Relaxed crystal structures

Y16Mo15O48Te (P-1), relaxed in r2SCAN+U:
{"group": "P-1", "cell": {"a": 10.923, "b": 11.161, "c": 11.193, "alpha": 63.11, "beta": 61.4, "gamma": 60.77}, "sites": [["Y", "2i", 0.105, 0.6629, 0.5942], ["Y", "2i", 0.1117, 0.0962, 0.6636], ["Y", "2i", 0.118, 0.1534, 0.092], ["Y", "2i", 0.1217, 0.5912, 0.1514], ["Y", "2i", 0.3724, 0.9159, 0.3487], ["Y", "2i", 0.3789, 0.3439, 0.408], ["Y", "2i", 0.3849, 0.3941, 0.8457], ["Y", "2i", 0.3878, 0.8379, 0.9044], ["Mo", "1a", 0, 0, 0], ["Mo", "1b", 0, 0, 0.5], ["Mo", "1c", 0, 0.5, 0], ["Mo", "1d", 0.5, 0, 0], ["Mo", "1e", 0.5, 0.5, 0], ["Mo", "1f", 0.5, 0, 0.5], ["Mo", "1g", 0, 0.5, 0.5], ["Mo", "2i", 0.2483, 0.2448, 0.7558], ["Mo", "2i", 0.2491, 0.7528, 0.2467], ["Mo", "2i", 0.2499, 0.2512, 0.2493], ["Mo", "2i", 0.251, 0.7474, 0.7504], ["O", "2i", 0.0529, 0.1891, 0.8645], ["O", "2i", 0.0592, 0.8674, 0.6857], ["O", "2i", 0.0595, 0.3891, 0.1876], ["O", "2i", 0.062, 0.6851, 0.3861], ["O", "2i", 0.1088, 0.9388, 0.142], ["O", "2i", 0.1163, 0.638, 0.9362], ["O", "2i", 0.1316, 0.123, 0.4385], ["O", "2i", 0.1498, 0.4365, 0.6083], ["O", "2i", 0.1872, 0.3387, 0.9138], ["O", "2i", 0.1893, 0.4096, 0.3412], ["O", "2i", 0.1917, 0.8405, 0.4088], ["O", "2i", 0.1921, 0.907, 0.8419], ["O", "2i", 0.2974, 0.584, 0.6665], ["O", "2i", 0.3068, 0.659, 0.0904], ["O", "2i", 0.3084, 0.1566, 0.5923], ["O", "2i", 0.3087, 0.092, 0.1583], ["O", "2i", 0.345, 0.0583, 0.8997], ["O", "2i", 0.3648, 0.38, 0.0642], ["O", "2i", 0.3893, 0.8562, 0.5629], ["O", "2i", 0.3904, 0.5652, 0.3493], ["O", "2i", 0.4354, 0.8168, 0.1025], ["O", "2i", 0.4395, 0.1133, 0.3133], ["O", "2i", 0.4416, 0.2813, 0.681], ["O", "2i", 0.4435, 0.6346, 0.8127], ["Te", "1h", 0.5, 0.5, 0.5]]}

Y16Mo15O46(SO2) (P1), relaxed in r2SCAN+U:
{"group": "P1", "cell": {"a": 11.121, "b": 10.892, "c": 11.239, "alpha": 60.7, "beta": 90.12, "gamma": 118.29}, "sites": [["Y", "1a", 0.159, 0.7944, 0.091], ["Y", "1a", 0.8544, 0.2058, 0.9128], ["Y", "1a", 0.5802, 0.685, 0.1607], ["Y", "1a", 0.4063, 0.2446, 0.8601], ["Y", "1a", 0.6555, 0.7546, 0.6118], ["Y", "1a", 0.3429, 0.1799, 0.4254], ["Y", "1a", 0.0999, 0.7047, 0.6756], ["Y", "1a", 0.9137, 0.2531, 0.3492], ["Y", "1a", 0.6648, 0.2707, 0.6091], ["Y", "1a", 0.3465, 0.6761, 0.4267], ["Y", "1a", 0.1031, 0.1922, 0.7081], ["Y", "1a", 0.9123, 0.7435, 0.3728], ["Y", "1a", 0.1385, 0.2331, 0.1053], ["Y", "1a", 0.833, 0.6664, 0.9216], ["Y", "1a", 0.5971, 0.1992, 0.1792], ["Y", "1a", 0.4099, 0.7504, 0.8527], ["S", "1a", -0.1232, -0.1295, 0.0647], ["Mo", "1a", 0.2554, -0.0212, 0.7618], ["Mo", "1a", 0.5067, -0.0268, 0.0164], ["Mo", "1a", 0.2515, -0.0334, 0.273], ["Mo", "1a", 0.5071, -0.0227, 0.5136], ["Mo", "1a", 0.7488, -0.0268, 0.2714], ["Mo", "1a", 0.0005, -0.0204, 0.5169], ["Mo", "1a", 0.7567, -0.0256, 0.7602], ["Mo", "1a", 0.5054, 0.4747, 0.5164], ["Mo", "1a", 0.7469, 0.4659, 0.272], ["Mo", "1a", 0.0072, 0.4703, 0.5158], ["Mo", "1a", 0.7519, 0.472, 0.7673], ["Mo", "1a", 0.0081, 0.4832, 0.0169], ["Mo", "1a", 0.255, 0.4835, 0.7655], ["Mo", "1a", 0.4944, 0.4657, 0.0189], ["Mo", "1a", 0.2511, 0.4758, 0.2661], ["O", "1a", 0.3489, 0.879, 0.9225], ["O", "1a", 0.6626, 0.0722, 0.1064], ["O", "1a", 0.4139, 0.9352, 0.3611], ["O", "1a", 0.6031, 0.0123, 0.6723], ["O", "1a", 0.3974, 0.7275, 0.2066], ["O", "1a", 0.6268, 0.2197, 0.8308], ["O", "1a", 0.3644, 0.0224, 0.0799], ["O", "1a", 0.6587, 0.9327, 0.943], ["O", "1a", 0.7912, 0.84, 0.2051], ["O", "1a", 0.1965, 0.0491, 0.8809], ["O", "1a", 0.4429, 0.2213, 0.6391], ["O", "1a", 0.5673, 0.73, 0.4157], ["O", "1a", 0.8461, 0.8791, 0.426], ["O", "1a", 0.1606, 0.0793, 0.607], ["O", "1a", 0.9031, 0.9323, 0.8201], ["O", "1a", 0.092, -0.0089, 0.1919], ["O", "1a", 0.88, 0.7266, 0.6998], ["O", "1a", 0.1152, 0.2244, 0.3218], ["O", "1a", 0.843, 0.0207, 0.5716], ["O", "1a", 0.134, 0.9159, 0.459], ["O", "1a", 0.3201, 0.9135, 0.6361], ["O", "1a", 0.6929, 0.0667, 0.3664], ["O", "1a", 0.9342, 0.2217, 0.1382], ["O", "1a", 0.0631, 0.7341, 0.8955], ["O", "1a", 0.8477, 0.3725, 0.4244], ["O", "1a", 0.1624, 0.5799, 0.6051], ["O", "1a", 0.9125, 0.4515, 0.8608], ["O", "1a", 0.0976, 0.5244, 0.1721], ["O", "1a", 0.8892, 0.2214, 0.7048], ["O", "1a", 0.1151, 0.7159, 0.3262], ["O", "1a", 0.8765, 0.5279, 0.5873], ["O", "1a", 0.1399, 0.4079, 0.4619], ["O", "1a", 0.3233, 0.4176, 0.6429], ["O", "1a", 0.6921, 0.5157, 0.4146], ["O", "1a", 0.9228, 0.7326, 0.1415], ["O", "1a", 0.0675, 0.2485, 0.888], ["O", "1a", 0.34, 0.3723, 0.9262], ["O", "1a", 0.6475, 0.5457, 0.1173], ["O", "1a", 0.4113, 0.4383, 0.359], ["O", "1a", 0.5945, 0.5006, 0.6759], ["O", "1a", 0.3812, 0.2204, 0.2062], ["O", "1a", 0.6236, 0.7179, 0.8327], ["O", "1a", 0.3916, 0.5607, 0.0744], ["O", "1a", 0.625, 0.4038, 0.9549], ["O", "1a", 0.817, 0.4203, 0.1329], ["O", "1a", 0.1923, 0.5571, 0.8823], ["O", "1a", 0.4447, 0.7271, 0.6515], ["O", "1a", 0.5651, 0.2268, 0.3852]]}

PrY15Mo16O48 (Cm), relaxed in r2SCAN+U:
{"group": "Cm", "cell": {"a": 15.916, "b": 15.733, "c": 10.886, "beta": 133.13}, "sites": [["Pr", "2a", 0, 0, 0], ["Y", "2a", 0.0009, 0, 0.5041], ["Y", "2a", 0.2516, 0, 0.4846], ["Y", "2a", 0.2528, 0, 0.9828], ["Y", "2a", 0.5015, 0, 0.0041], ["Y", "2a", 0.5008, 0, 0.5027], ["Y", "2a", 0.7487, 0, 0.48], ["Y", "2a", 0.7504, 0, 0.9815], ["Y", "4b", 0.1834, 0.249, 0.436], ["Y", "4b", 0.184, 0.2496, 0.9365], ["Y", "4b", 0.433, 0.2496, 0.9143], ["Y", "4b", 0.4336, 0.2501, 0.4154], ["Mo", "4b", 0.2157, 0.3741, 0.7081], ["Mo", "4b", 0.2173, 0.1249, 0.7095], ["Mo", "4b", 0.2173, 0.3747, 0.209], ["Mo", "4b", 0.2188, 0.1254, 0.2113], ["Mo", "4b", 0.4674, 0.1253, 0.209], ["Mo", "4b", 0.4675, 0.125, 0.7098], ["Mo", "4b", 0.4672, 0.3744, 0.2109], ["Mo", "4b", 0.4668, 0.374, 0.7068], ["O", "2a", 0.1845, 0, 0.6084], ["O", "2a", 0.1943, 0, 0.1174], ["O", "2a", 0.4346, 0, 0.7457], ["O", "2a", 0.4368, 0, 0.2459], ["O", "2a", 0.6848, 0, 0.1085], ["O", "2a", 0.6856, 0, 0.6098], ["O", "2a", 0.9334, 0, 0.7315], ["O", "2a", 0.9348, 0, 0.2457], ["O", "4b", 0.0006, 0.2507, 0.6742], ["O", "4b", 0.0621, 0.1572, 0.9629], ["O", "4b", 0.0629, 0.341, 0.4616], ["O", "4b", 0.0634, 0.3409, 0.9631], ["O", "4b", 0.0639, 0.159, 0.4641], ["O", "4b", 0.1202, 0.4089, 0.7695], ["O", "4b", 0.121, 0.4086, 0.2699], ["O", "4b", 0.1215, 0.0916, 0.7716], ["O", "4b", 0.125, 0.0941, 0.2789], ["O", "4b", 0.2493, 0.2495, 0.8099], ["O", "4b", 0.25, 0.2502, 0.3108], ["O", "4b", 0.3133, 0.1584, 0.1473], ["O", "4b", 0.3131, 0.3415, 0.6476], ["O", "4b", 0.3144, 0.1592, 0.6501], ["O", "4b", 0.3137, 0.3402, 0.149], ["O", "4b", 0.3648, 0.4063, 0.9559], ["O", "4b", 0.3715, 0.0913, 0.9556], ["O", "4b", 0.3724, 0.092, 0.4564], ["O", "4b", 0.3723, 0.4069, 0.454], ["O", "4b", 0.4996, 0.2501, 0.173]]}

LuY15Mo16O48 (Cm), relaxed in r2SCAN+U:
{"group": "Cm", "cell": {"a": 15.879, "b": 15.698, "c": 10.857, "beta": 133.1}, "sites": [["Lu", "2a", 0, 0, 0], ["Y", "2a", 0.0003, 0, 0.5024], ["Y", "2a", 0.2497, 0, 0.0235], ["Y", "2a", 0.2495, 0, 0.5219], ["Y", "2a", 0.5001, 0, 0.0026], ["Y", "2a", 0.5004, 0, 0.5023], ["Y", "2a", 0.7502, 0, 0.5219], ["Y", "2a", 0.7515, 0, 0.0237], ["Y", "4b", 0.1823, 0.2505, 0.4343], ["Y", "4b", 0.1825, 0.2507, 0.9346], ["Y", "4b", 0.4323, 0.2499, 0.4554], ["Y", "4b", 0.4328, 0.2497, 0.9555], ["Mo", "4b", 0.2157, 0.1249, 0.2287], ["Mo", "4b", 0.2163, 0.125, 0.729], ["Mo", "4b", 0.2164, 0.3751, 0.2282], ["Mo", "4b", 0.2171, 0.3753, 0.7295], ["Mo", "4b", 0.4661, 0.1249, 0.2287], ["Mo", "4b", 0.4663, 0.1248, 0.7286], ["Mo", "4b", 0.4664, 0.3751, 0.7294], ["Mo", "4b", 0.4669, 0.3753, 0.2285], ["O", "2a", 0.1799, 0, 0.2611], ["O", "2a", 0.1837, 0, 0.7651], ["O", "2a", 0.4334, 0, 0.1278], ["O", "2a", 0.4329, 0, 0.6263], ["O", "2a", 0.684, 0, 0.2643], ["O", "2a", 0.6837, 0, 0.7646], ["O", "2a", 0.9337, 0, 0.6279], ["O", "2a", 0.935, 0, 0.1238], ["O", "4b", 0.0614, 0.3429, 0.1651], ["O", "4b", 0.0618, 0.1585, 0.6664], ["O", "4b", 0.0621, 0.3419, 0.6658], ["O", "4b", 0.0637, 0.1609, 0.1698], ["O", "4b", 0.1187, 0.0903, 0.9754], ["O", "4b", 0.1205, 0.0914, 0.4752], ["O", "4b", 0.1212, 0.4083, 0.4751], ["O", "4b", 0.1212, 0.4083, 0.9745], ["O", "4b", 0.2489, 0.2499, 0.1928], ["O", "4b", 0.2492, 0.2501, 0.6932], ["O", "4b", 0.3113, 0.1581, 0.9828], ["O", "4b", 0.3122, 0.1588, 0.4828], ["O", "4b", 0.3118, 0.3422, 0.4825], ["O", "4b", 0.3125, 0.3415, 0.9828], ["O", "4b", 0.3701, 0.0913, 0.2906], ["O", "4b", 0.3704, 0.409, 0.2898], ["O", "4b", 0.3706, 0.0916, 0.7911], ["O", "4b", 0.3735, 0.4089, 0.7969], ["O", "4b", 0.4986, 0.2502, 0.3296], ["O", "4b", 0.4991, 0.2499, 0.8299]]}

LaY15Mo16O48 (Cm), relaxed in r2SCAN+U:
{"group": "Cm", "cell": {"a": 15.918, "b": 15.741, "c": 10.893, "beta": 133.15}, "sites": [["La", "2a", 0, 0, 0], ["Y", "2a", 0.0029, 0, 0.5083], ["Y", "2a", 0.2536, 0, 0.4885], ["Y", "2a", 0.2551, 0, 0.9865], ["Y", "2a", 0.503, 0, 0.5065], ["Y", "2a", 0.5036, 0, 0.0076], ["Y", "2a", 0.7504, 0, 0.4829], ["Y", "2a", 0.7523, 0, 0.9853], ["Y", "4b", 0.1856, 0.2485, 0.4397], ["Y", "4b", 0.1862, 0.2497, 0.9406], ["Y", "4b", 0.4351, 0.2489, 0.9179], ["Y", "4b", 0.4357, 0.25, 0.4191], ["Mo", "4b", 0.2177, 0.3739, 0.7118], ["Mo", "4b", 0.2194, 0.1249, 0.7133], ["Mo", "4b", 0.2195, 0.3746, 0.2128], ["Mo", "4b", 0.2207, 0.1253, 0.215], ["Mo", "4b", 0.4695, 0.3744, 0.2152], ["Mo", "4b", 0.4689, 0.3735, 0.7102], ["Mo", "4b", 0.4696, 0.1253, 0.2128], ["Mo", "4b", 0.4695, 0.1248, 0.7133], ["O", "2a", 0.1865, 0, 0.6123], ["O", "2a", 0.1964, 0, 0.1209], ["O", "2a", 0.4366, 0, 0.7492], ["O", "2a", 0.4392, 0, 0.2497], ["O", "2a", 0.6873, 0, 0.1129], ["O", "2a", 0.6884, 0, 0.6143], ["O", "2a", 0.9356, 0, 0.7325], ["O", "2a", 0.9371, 0, 0.25], ["O", "4b", 0.0015, 0.2499, 0.1766], ["O", "4b", 0.0029, 0.2509, 0.6778], ["O", "4b", 0.0649, 0.1585, 0.9663], ["O", "4b", 0.0652, 0.341, 0.4652], ["O", "4b", 0.0653, 0.3416, 0.9666], ["O", "4b", 0.0662, 0.1593, 0.468], ["O", "4b", 0.122, 0.4091, 0.7725], ["O", "4b", 0.123, 0.4086, 0.2735], ["O", "4b", 0.1236, 0.0916, 0.775], ["O", "4b", 0.1285, 0.0954, 0.2858], ["O", "4b", 0.2513, 0.2494, 0.8137], ["O", "4b", 0.2521, 0.25, 0.3144], ["O", "4b", 0.3152, 0.1582, 0.151], ["O", "4b", 0.316, 0.34, 0.1533], ["O", "4b", 0.3155, 0.3412, 0.6521], ["O", "4b", 0.317, 0.1594, 0.655], ["O", "4b", 0.3658, 0.4064, 0.9601], ["O", "4b", 0.3736, 0.0913, 0.9593], ["O", "4b", 0.3745, 0.092, 0.4598], ["O", "4b", 0.3745, 0.4066, 0.4576]]}

Y16Mo15O48Se (P-1), relaxed in r2SCAN+U:
{"group": "P-1", "cell": {"a": 10.907, "b": 11.106, "c": 11.149, "alpha": 89.26, "beta": 61, "gamma": 61.53}, "sites": [["Y", "2i", 0.2125, 0.6526, 0.9157], ["Y", "2i", 0.2135, 0.1509, 0.411], ["Y", "2i", 0.225, 0.4159, 0.6554], ["Y", "2i", 0.2299, 0.9085, 0.1538], ["Y", "2i", 0.2707, 0.5935, 0.339], ["Y", "2i", 0.2739, 0.0944, 0.8373], ["Y", "2i", 0.2803, 0.8387, 0.6053], ["Y", "2i", 0.2927, 0.3381, 0.095], ["Mo", "1a", 0, 0, 0], ["Mo", "1b", 0, 0, 0.5], ["Mo", "1c", 0, 0.5, 0], ["Mo", "1d", 0.5, 0, 0], ["Mo", "1e", 0.5, 0.5, 0], ["Mo", "1f", 0.5, 0, 0.5], ["Mo", "1g", 0, 0.5, 0.5], ["Mo", "2i", 0.0019, 0.2495, 0.7487], ["Mo", "2i", 0.0108, 0.2433, 0.2438], ["Mo", "2i", 0.4994, 0.251, 0.7467], ["Mo", "2i", 0.4993, 0.7505, 0.7512], ["O", "2i", 0.0265, 0.9128, 0.661], ["O", "2i", 0.0373, 0.4078, 0.1563], ["O", "2i", 0.0502, 0.3114, 0.891], ["O", "2i", 0.0517, 0.8108, 0.3898], ["O", "2i", 0.0826, 0.6117, 0.5646], ["O", "2i", 0.0984, 0.843, 0.0939], ["O", "2i", 0.1002, 0.0978, 0.0574], ["O", "2i", 0.1027, 0.3419, 0.5909], ["O", "2i", 0.2164, 0.6725, 0.7204], ["O", "2i", 0.2457, 0.061, 0.6213], ["O", "2i", 0.2457, 0.5623, 0.1227], ["O", "2i", 0.2467, 0.3867, 0.3154], ["O", "2i", 0.2477, 0.8897, 0.8173], ["O", "2i", 0.2536, 0.4367, 0.859], ["O", "2i", 0.2548, 0.9332, 0.3665], ["O", "2i", 0.2601, 0.1288, 0.1893], ["O", "2i", 0.3938, 0.6567, 0.4146], ["O", "2i", 0.4013, 0.1579, 0.906], ["O", "2i", 0.4183, 0.1908, 0.634], ["O", "2i", 0.4262, 0.6859, 0.1343], ["O", "2i", 0.4529, 0.3619, 0.4362], ["O", "2i", 0.4539, 0.8561, 0.9368], ["O", "2i", 0.4664, 0.0912, 0.3413], ["O", "2i", 0.4684, 0.591, 0.8413], ["Se", "1h", 0.5, 0.5, 0.5]]}

Y15ScMo16O48 (Cm), relaxed in r2SCAN+U:
{"group": "Cm", "cell": {"a": 15.865, "b": 15.674, "c": 10.864, "beta": 133.15}, "sites": [["Y", "2a", 0, 0, 0], ["Y", "2a", 0.0003, 0, 0.4947], ["Y", "2a", 0.2487, 0, 0.9747], ["Y", "2a", 0.2508, 0, 0.4773], ["Y", "2a", 0.4989, 0, 0.9962], ["Y", "2a", 0.503, 0, 0.4951], ["Y", "2a", 0.7494, 0, 0.9775], ["Y", "4b", 0.0671, 0.2525, 0.0452], ["Y", "4b", 0.0676, 0.2496, 0.5443], ["Y", "4b", 0.3174, 0.2492, 0.0657], ["Y", "4b", 0.3168, 0.2493, 0.5647], ["Sc", "2a", 0.7609, 0, 0.498], ["Mo", "4b", 0.0313, 0.1244, 0.7703], ["Mo", "4b", 0.0335, 0.1248, 0.271], ["Mo", "4b", 0.0336, 0.375, 0.7699], ["Mo", "4b", 0.0367, 0.3754, 0.2728], ["Mo", "4b", 0.2822, 0.3758, 0.2718], ["Mo", "4b", 0.2831, 0.1249, 0.771], ["Mo", "4b", 0.284, 0.1246, 0.2705], ["Mo", "4b", 0.2836, 0.3746, 0.7703], ["O", "2a", 0.0663, 0, 0.3714], ["O", "2a", 0.0656, 0, 0.8735], ["O", "2a", 0.3152, 0, 0.7347], ["O", "2a", 0.3188, 0, 0.2352], ["O", "2a", 0.5652, 0, 0.8701], ["O", "2a", 0.5834, 0, 0.3836], ["O", "2a", 0.8157, 0, 0.2361], ["O", "2a", 0.8168, 0, 0.7284], ["O", "4b", 0.0005, 0.2493, 0.6693], ["O", "4b", 0.0006, 0.2501, 0.1709], ["O", "4b", 0.1224, 0.4027, 0.1932], ["O", "4b", 0.1278, 0.0911, 0.7082], ["O", "4b", 0.1303, 0.0912, 0.2104], ["O", "4b", 0.1298, 0.409, 0.7086], ["O", "4b", 0.1852, 0.337, 0.5186], ["O", "4b", 0.1869, 0.158, 0.0151], ["O", "4b", 0.1879, 0.1565, 0.5173], ["O", "4b", 0.1903, 0.3431, 0.0183], ["O", "4b", 0.2513, 0.2496, 0.3066], ["O", "4b", 0.2513, 0.2503, 0.8082], ["O", "4b", 0.3684, 0.4098, 0.5249], ["O", "4b", 0.3801, 0.0915, 0.0258], ["O", "4b", 0.3799, 0.0916, 0.524], ["O", "4b", 0.3802, 0.4096, 0.0237], ["O", "4b", 0.4351, 0.1591, 0.8275], ["O", "4b", 0.4384, 0.3409, 0.8357], ["O", "4b", 0.4392, 0.3441, 0.3378], ["O", "4b", 0.4396, 0.1571, 0.3349]]}
